Relaxed crystal structures

SbAs3Se6 (P21), relaxed in r2SCAN+rVV10:
{"group": "P2_1", "cell": {"a": 12.323, "b": 10.096, "c": 4.319, "beta": 91.2}, "sites": [["As", "2a", 0.0146, 0.192, 0.6391], ["Sb", "2a", 0.2458, 0.3285, 0.1556], ["As", "2a", 0.5213, 0.2939, 0.1198], ["As", "2a", 0.7427, 0.1736, 0.621], ["Se", "2a", 0.1492, 0.1103, 0.2866], ["Se", "2a", 0.0921, 0.4063, 0.7593], ["Se", "2a", 0.8729, 0.2889, 0.3007], ["Se", "2a", 0.6553, 0.3754, 0.7662], ["Se", "2a", 0.603, 0.0858, 0.2663], ["Se", "2a", 0.3789, 0.1907, 0.8015]]}

CuPtAsSe2 (P2/c), relaxed in r2SCAN+rVV10:
{"group": "P2/c", "cell": {"a": 6.411, "b": 5.979, "c": 5.579, "beta": 96.35}, "sites": [["Cu", "2e", 0, 0.0062, 0.25], ["Pt", "2d", 0.5, 0, 0], ["As", "2f", 0.5, 0.6577, 0.25], ["Se", "4g", 0.1933, 0.2535, 0.0116]]}

CuPdAsSe2 (Cmc21), relaxed in r2SCAN+rVV10:
{"group": "Cmc2_1", "cell": {"a": 3.867, "b": 16.426, "c": 6.099}, "sites": [["Cu", "4a", 0, 0.0509, 0], ["Pd", "4a", 0, 0.3205, 0.0153], ["As", "4a", 0, 0.265, 0.3969], ["Se", "4a", 0, 0.0833, 0.6267], ["Se", "4a", 0, 0.3824, 0.6368]]}
